Relaxed structures: Cmcm HfSi2(010) on Im-3m W(110)

5 cells of HfSi2(010) on 9 of W(110), with [10-2] along [1-12]; the film is strained by +0.6% and −5.0% in the plane and +2.1% along its normal. The learned potential PET-MAD placed the film on the substrate, for up to three pairs of terminations. DFT then relaxed up to 6 Å on each side of the interface, with the rest of the substrate held and the rest of the film rigid, and the same atoms of each slab alone.

The interface (20 Hf, 40 Si and 54 W atoms), relaxed in r2SCAN+rVV10:
114
Lattice="0 7.7376 0 -8.2069 0 0 0 0 40.32" pbc="T T F"
W -7.294 1.292 7.029
W -4.559 1.292 7.029
W -1.823 1.292 7.029
W -8.206 3.872 7.029
W -5.47 3.872 7.029
W -2.735 3.872 7.029
W -6.382 6.451 7.029
W -3.647 6.451 7.029
W -0.911 6.451 7.029
W -8.206 0.001 9.181
W -5.47 0.001 9.181
W -2.734 0.001 9.181
W -6.382 2.58 9.181
W -3.646 2.58 9.181
W -0.911 2.58 9.181
W -7.294 5.16 9.181
W -4.558 5.16 9.181
W -1.823 5.16 9.181
W -7.295 1.29 11.409
W -4.559 1.29 11.409
W -1.824 1.29 11.409
W -5.471 3.869 11.409
W -2.736 3.869 11.409
W 0 3.869 11.409
W -6.383 6.448 11.409
W -3.647 6.448 11.409
W -0.912 6.448 11.409
W -8.206 0.002 13.641
W -5.468 0.003 13.643
W -2.735 0.001 13.641
W -6.385 2.577 13.641
W -3.649 2.579 13.641
W -0.916 2.577 13.643
W -7.295 5.158 13.638
W -4.557 5.159 13.642
W -1.826 5.158 13.642
W -7.295 1.289 15.882
W -4.566 1.316 15.879
W -1.819 1.264 15.879
W -8.205 3.852 15.864
W -5.486 3.887 15.874
W -2.734 3.868 15.875
W -3.65 6.45 15.875
W -0.897 6.43 15.874
W -6.386 6.464 15.864
W -3.636 2.666 18.047
W -2.748 7.654 18.044
W -5.447 0.115 18.106
W -0.937 2.463 18.105
W -6.404 2.641 18.147
W -1.777 5.055 18.094
W -7.296 5.157 18.084
W -4.607 5.264 18.095
W -8.187 7.674 18.146
Si -1.572 0.682 20.033
Si -4.809 1.888 20.033
Si -8.132 3.699 19.986
Si -6.458 6.612 19.986
Si -3.191 5.149 20.138
Hf -7.294 1.286 20.879
Hf -5.641 4.291 20.903
Hf -0.741 6.017 20.904
Hf -2.343 2.89 21
Hf -4.038 7.415 20.996
Si -5.654 0.501 23.042
Si -0.727 2.068 23.043
Si -7.295 5.154 23.022
Si -3.191 1.284 23.077
Si -6.48 2.817 23.057
Si -4.016 3.596 23.056
Si -1.532 4.411 23.073
Si -4.851 5.896 23.072
Si -2.366 6.711 23.055
Si -8.109 7.49 23.057
Hf -1.55 0.511 25.189
Hf -4.832 2.059 25.189
Hf -8.115 3.606 25.189
Hf -3.191 5.154 25.189
Hf -6.474 6.701 25.189
Si -7.294 1.285 25.994
Si -2.37 2.833 25.994
Si -5.653 4.38 25.994
Si -0.729 5.928 25.994
Si -4.011 7.475 25.994
Si -3.187 1.283 27.563
Si -6.47 2.83 27.563
Si -1.546 4.378 27.563
Si -4.828 5.925 27.563
Si -8.111 7.473 27.563
Hf -5.649 0.51 28.367
Hf -0.725 2.057 28.367
Hf -4.008 3.605 28.367
Hf -7.291 5.152 28.367
Hf -2.367 6.7 28.367
Si -1.547 0.511 30.508
Si -7.292 1.283 30.47
Si -4.83 2.058 30.508
Si -2.368 2.831 30.47
Si -8.113 3.606 30.508
Si -5.65 4.378 30.47
Si -3.189 5.153 30.508
Si -0.726 5.926 30.47
Si -6.471 6.701 30.508
Si -4.009 7.473 30.47
Hf -3.19 1.282 32.581
Hf -6.473 2.83 32.581
Hf -1.549 4.377 32.581
Hf -4.832 5.925 32.581
Hf -8.115 7.473 32.581
Si -5.653 0.509 33.335
Si -0.729 2.056 33.335
Si -4.011 3.604 33.335
Si -7.294 5.151 33.335
Si -2.37 6.699 33.335

The strained slab of Cmcm HfSi2(010) alone (20 Hf and 40 Si atoms), relaxed in r2SCAN+rVV10:
60
Lattice="0 7.7376 0 -8.2069 0 0 0 0 26.88" pbc="T T F"
Si -1.55 0.512 6.881
Si -4.833 2.059 6.882
Si -8.116 3.607 6.881
Si -3.192 5.154 6.881
Si -6.474 6.702 6.881
Hf -7.295 1.285 7.622
Hf -2.371 2.833 7.622
Hf -5.654 4.381 7.622
Hf -0.73 5.928 7.622
Hf -4.012 7.475 7.622
Si -5.654 0.511 9.705
Si -3.192 1.285 9.737
Si -0.73 2.059 9.705
Si -6.475 2.833 9.737
Si -4.013 3.606 9.705
Si -1.55 4.38 9.737
Si -7.295 5.154 9.705
Si -4.833 5.927 9.737
Si -2.371 6.701 9.705
Si -8.116 7.475 9.737
Hf -1.55 0.511 11.848
Hf -4.833 2.058 11.848
Hf -8.116 3.606 11.848
Hf -3.192 5.154 11.848
Hf -6.474 6.701 11.848
Si -7.295 1.285 12.654
Si -2.37 2.833 12.654
Si -5.653 4.38 12.654
Si -0.729 5.928 12.654
Si -4.012 7.475 12.654
Si -3.187 1.283 14.223
Si -6.47 2.83 14.223
Si -1.546 4.378 14.223
Si -4.829 5.925 14.223
Si -8.112 7.473 14.223
Hf -5.65 0.51 15.026
Hf -0.726 2.057 15.026
Hf -4.009 3.605 15.026
Hf -7.291 5.152 15.026
Hf -2.367 6.7 15.026
Si -7.292 1.283 17.13
Si -2.368 2.83 17.13
Si -5.651 4.378 17.13
Si -0.727 5.926 17.13
Si -4.01 7.473 17.13
Si -1.548 0.51 17.168
Si -4.83 2.058 17.168
Si -8.113 3.606 17.168
Si -3.189 5.153 17.168
Si -6.472 6.701 17.168
Hf -3.191 1.282 19.241
Hf -6.474 2.83 19.241
Hf -1.55 4.377 19.241
Hf -4.832 5.925 19.241
Hf -8.115 7.472 19.241
Si -5.653 0.509 19.995
Si -0.729 2.056 19.995
Si -4.012 3.604 19.995
Si -7.295 5.151 19.995
Si -2.371 6.699 19.995

The interface (20 Hf, 40 Si and 54 W atoms), relaxed in r2SCAN+rVV10:
114
Lattice="0 7.7376 0 -8.2069 0 0 0 0 40.32" pbc="T T F"
W -7.294 1.292 7.385
W -4.559 1.292 7.385
W -1.823 1.292 7.385
W -8.206 3.872 7.385
W -5.47 3.872 7.385
W -2.735 3.872 7.385
W -6.382 6.451 7.385
W -3.647 6.451 7.385
W -0.911 6.451 7.385
W -8.206 0.001 9.536
W -5.47 0.001 9.536
W -2.734 0.001 9.536
W -6.382 2.58 9.536
W -3.646 2.58 9.536
W -0.911 2.58 9.536
W -7.294 5.16 9.536
W -4.558 5.16 9.536
W -1.823 5.16 9.536
W -7.295 1.29 11.764
W -4.559 1.29 11.764
W -1.824 1.29 11.764
W -5.471 3.869 11.764
W -2.736 3.869 11.764
W 0 3.869 11.764
W -6.383 6.448 11.764
W -3.647 6.448 11.764
W -0.912 6.448 11.764
W -5.474 0 13.994
W -6.381 2.58 13.994
W -3.645 2.581 13.994
W -0.916 2.581 13.999
W -7.304 5.158 13.995
W -4.551 5.16 13.995
W -1.824 5.159 13.999
W -2.731 7.736 13.998
W -0.003 7.736 13.994
W -7.318 1.305 16.205
W -4.537 1.275 16.203
W -5.481 3.878 16.198
W -2.72 3.861 16.244
W -0.01 3.878 16.236
W -6.376 6.44 16.2
W -3.639 6.44 16.233
W -0.926 6.456 16.248
W -1.824 1.29 16.257
W -5.471 0.016 18.35
W -6.382 2.566 18.349
W -8.17 0.018 18.389
W -3.685 2.565 18.384
W -4.577 5.1 18.45
W -1.827 5.157 18.444
W -7.279 5.221 18.462
W -0.902 2.614 18.622
W -2.748 7.698 18.617
Si -2.637 3.613 20.497
Si -1 6.673 20.492
Si -4.288 0.529 20.624
Si -1.818 1.277 20.616
Si -7.556 2.018 20.617
Si -5.118 2.848 20.58
Si -0.165 4.289 20.596
Si -3.473 5.997 20.593
Si -6.724 7.432 20.578
Si -5.921 5.141 20.681
Hf -0.156 0.486 22.72
Hf -3.481 2.061 22.725
Hf -1.819 5.143 22.686
Hf -6.728 3.591 22.774
Hf -5.115 6.693 22.775
Si -1.001 2.817 23.524
Si -7.571 5.907 23.548
Si -2.635 7.468 23.526
Si -5.922 1.273 23.559
Si -4.273 4.378 23.55
Si -1.818 1.274 25.099
Si -5.096 2.822 25.117
Si -0.188 4.367 25.108
Si -3.449 5.918 25.109
Si -6.75 7.463 25.117
Hf -4.281 0.5 25.877
Hf -7.564 2.048 25.877
Hf -2.639 3.595 25.877
Hf -5.922 5.143 25.877
Hf -0.998 6.69 25.877
Si -0.179 0.499 28.014
Si -5.921 1.274 27.988
Si -3.462 2.047 28.014
Si -0.997 2.821 27.988
Si -6.744 3.594 28.014
Si -4.28 4.369 27.988
Si -1.82 5.142 28.014
Si -7.563 5.917 27.988
Si -5.103 6.689 28.014
Si -2.639 7.464 27.988
Hf -1.82 1.273 30.095
Hf -5.103 2.82 30.095
Hf -0.179 4.368 30.095
Hf -3.462 5.915 30.095
Hf -6.744 7.463 30.095
Si -4.284 0.5 30.992
Si -7.566 2.047 30.992
Si -2.642 3.595 30.992
Si -5.925 5.142 30.992
Si -1.001 6.69 30.992
Si -0.182 0.502 32.753
Si -3.465 2.049 32.753
Si -6.748 3.597 32.753
Si -1.823 5.144 32.753
Si -5.106 6.692 32.753
Hf -5.927 1.277 33.014
Hf -1.003 2.824 33.014
Hf -4.286 4.372 33.014
Hf -7.569 5.919 33.014
Hf -2.645 7.467 33.014

The strained slab of Cmcm HfSi2(010) alone (20 Hf and 40 Si atoms), relaxed in r2SCAN+rVV10:
60
Lattice="0 7.7376 0 -8.2069 0 0 0 0 25.6" pbc="T T F"
Si -4.282 0.501 6.525
Si -7.565 2.049 6.525
Si -2.641 3.596 6.525
Si -5.924 5.144 6.525
Si -1 6.691 6.525
Si -1.822 1.276 6.592
Si -5.105 2.824 6.592
Si -0.181 4.371 6.592
Si -3.464 5.919 6.592
Si -6.746 7.466 6.592
Hf -0.181 0.501 8.791
Hf -3.464 2.049 8.791
Hf -6.747 3.596 8.791
Hf -1.823 5.144 8.791
Hf -5.105 6.692 8.791
Si -5.926 1.275 9.473
Si -1.002 2.823 9.473
Si -4.285 4.37 9.473
Si -7.567 5.918 9.473
Si -2.643 7.465 9.473
Si -1.823 1.275 11.056
Si -5.105 2.823 11.056
Si -0.181 4.37 11.056
Si -3.464 5.918 11.056
Si -6.747 7.465 11.056
Hf -4.285 0.502 11.866
Hf -7.567 2.049 11.866
Hf -2.643 3.597 11.866
Hf -5.926 5.144 11.866
Hf -1.002 6.692 11.866
Si -0.183 0.501 14.003
Si -5.925 1.275 13.977
Si -3.465 2.048 14.003
Si -1.001 2.823 13.977
Si -6.748 3.596 14.003
Si -4.284 4.37 13.977
Si -1.824 5.143 14.003
Si -7.567 5.918 13.977
Si -5.107 6.691 14.003
Si -2.643 7.465 13.977
Hf -1.824 1.274 16.084
Hf -5.107 2.821 16.084
Hf -0.183 4.369 16.084
Hf -3.466 5.917 16.084
Hf -6.748 7.464 16.084
Si -4.287 0.501 16.981
Si -7.57 2.049 16.981
Si -2.646 3.596 16.981
Si -5.929 5.144 16.981
Si -1.005 6.691 16.981
Si -0.186 0.503 18.742
Si -3.469 2.05 18.742
Si -6.752 3.598 18.742
Si -1.827 5.146 18.742
Si -5.11 6.693 18.742
Hf -5.931 1.278 19.003
Hf -1.007 2.826 19.003
Hf -4.29 4.373 19.003
Hf -7.573 5.921 19.003
Hf -2.649 7.468 19.003

The interface (20 Hf, 40 Si and 54 W atoms), relaxed in r2SCAN+rVV10:
114
Lattice="0 7.7376 0 -8.2069 0 0 0 0 40.32" pbc="T T F"
W -7.294 1.292 7.07
W -4.559 1.292 7.07
W -1.823 1.292 7.07
W -8.206 3.872 7.07
W -5.47 3.872 7.07
W -2.735 3.872 7.07
W -6.382 6.451 7.07
W -3.647 6.451 7.07
W -0.911 6.451 7.07
W -8.206 0.001 9.221
W -5.47 0.001 9.221
W -2.734 0.001 9.221
W -6.382 2.58 9.221
W -3.646 2.58 9.221
W -0.911 2.58 9.221
W -7.294 5.16 9.221
W -4.558 5.16 9.221
W -1.823 5.16 9.221
W -7.295 1.29 11.449
W -4.559 1.29 11.449
W -1.824 1.29 11.449
W -5.471 3.869 11.449
W -2.736 3.869 11.449
W 0 3.869 11.449
W -6.383 6.448 11.449
W -3.647 6.448 11.449
W -0.912 6.448 11.449
W -6.38 2.581 13.677
W -3.651 2.577 13.677
W -0.912 2.579 13.685
W -7.291 5.161 13.684
W -4.559 5.163 13.688
W -1.828 5.161 13.681
W -8.203 7.734 13.681
W -5.471 7.733 13.688
W -2.739 7.734 13.684
W -7.292 1.303 15.897
W -4.565 1.268 15.912
W -1.822 1.274 15.91
W -5.465 3.89 15.912
W -2.738 3.855 15.897
W -0.001 3.884 15.91
W -0.912 6.448 15.901
W -3.656 6.443 15.96
W -6.374 6.452 15.959
W -3.648 2.501 18.032
W -6.381 2.657 18.032
W -8.185 0.047 18.081
W -1.845 5.11 18.082
W -5.452 0.051 18.241
W -0.911 2.578 18.158
W -4.579 5.107 18.241
W -7.305 5.225 18.194
W -2.725 7.67 18.195
Si -7.425 1.626 20.003
Si -2.6 3.527 20.005
Si -0.909 6.446 19.978
Hf -1.741 1.106 20.717
Hf -5.013 2.576 20.668
Hf -0.077 4.048 20.717
Hf -3.369 5.826 20.771
Hf -6.656 7.065 20.771
Si -4.242 0.306 21.573
Si -5.782 4.847 21.572
Si -0.074 0.252 22.709
Si -1.743 4.902 22.709
Si -3.297 1.994 22.779
Si -6.728 3.16 22.779
Si -5.012 6.445 23.076
Hf -5.804 1.021 23.812
Hf -0.909 2.577 23.779
Hf -4.22 4.133 23.811
Hf -7.479 5.634 23.768
Hf -2.545 7.257 23.768
Si -4.19 0.256 25.885
Si -1.73 1.029 25.911
Si -7.472 1.804 25.885
Si -5.013 2.577 25.911
Si -2.548 3.351 25.885
Si -0.088 4.124 25.911
Si -5.831 4.899 25.885
Si -3.371 5.671 25.911
Si -0.907 6.446 25.885
Si -6.654 7.219 25.911
Hf -0.091 0.257 28.022
Hf -3.374 1.805 28.022
Hf -6.656 3.352 28.022
Hf -1.732 4.9 28.022
Hf -5.015 6.448 28.022
Si -5.835 1.032 28.828
Si -0.911 2.579 28.828
Si -4.194 4.127 28.828
Si -7.476 5.674 28.828
Si -2.552 7.222 28.828
Si -1.727 1.031 30.407
Si -5.01 2.579 30.407
Si -0.086 4.126 30.407
Si -3.369 5.674 30.407
Si -6.651 7.221 30.407
Hf -4.19 0.257 31.112
Hf -7.473 1.805 31.112
Hf -2.549 3.352 31.112
Hf -5.832 4.9 31.112
Hf -0.907 6.447 31.112
Si -0.079 0.26 33.303
Si -5.833 1.031 33.272
Si -3.361 1.808 33.303
Si -0.909 2.578 33.272
Si -6.644 3.355 33.303
Si -4.192 4.126 33.272
Si -1.72 4.903 33.303
Si -7.475 5.673 33.272
Si -5.003 6.45 33.303
Si -2.55 7.221 33.272

The strained slab of Cmcm HfSi2(010) alone (20 Hf and 40 Si atoms), relaxed in r2SCAN+rVV10:
60
Lattice="0 7.7376 0 -8.2069 0 0 0 0 26.88" pbc="T T F"
Si -2.456 3.343 6.64
Si -5.919 4.898 6.642
Hf -0.084 4.12 7.608
Hf -4.869 2.723 7.665
Hf -3.505 5.518 7.666
Hf -1.732 1.14 7.781
Hf -6.642 7.102 7.781
Si -4.187 0.252 8.413
Si -7.404 1.804 8.365
Si -0.97 6.437 8.365
Si -3.261 1.95 9.736
Si -6.538 3.51 9.667
Si -1.835 4.732 9.668
Si -5.113 6.291 9.736
Si -0.083 0.252 9.896
Hf -5.793 1.049 10.7
Hf -0.823 2.591 10.734
Hf -7.55 5.651 10.734
Hf -2.58 7.192 10.701
Hf -4.187 4.121 10.771
Si -4.185 0.253 12.828
Si -7.468 1.8 12.828
Si -2.544 3.348 12.828
Si -5.827 4.895 12.828
Si -0.902 6.443 12.828
Si -1.725 1.026 12.855
Si -5.008 2.573 12.855
Si -0.084 4.121 12.855
Si -3.367 5.668 12.855
Si -6.649 7.216 12.855
Hf -0.086 0.254 14.966
Hf -3.369 1.802 14.966
Hf -6.652 3.349 14.966
Hf -1.728 4.897 14.966
Hf -5.011 6.444 14.966
Si -5.831 1.028 15.772
Si -0.906 2.576 15.772
Si -4.189 4.123 15.772
Si -7.472 5.671 15.772
Si -2.548 7.219 15.772
Si -1.723 1.028 17.351
Si -5.005 2.575 17.351
Si -0.081 4.123 17.351
Si -3.364 5.67 17.351
Si -6.647 7.218 17.351
Hf -4.186 0.254 18.056
Hf -7.468 1.802 18.056
Hf -2.544 3.349 18.056
Hf -5.827 4.897 18.056
Hf -0.903 6.444 18.056
Si -0.074 0.257 20.247
Si -5.829 1.028 20.215
Si -3.357 1.804 20.247
Si -0.904 2.575 20.215
Si -6.64 3.352 20.247
Si -4.187 4.123 20.215
Si -1.716 4.899 20.247
Si -7.47 5.67 20.215
Si -4.998 6.447 20.247
Si -2.546 7.218 20.215
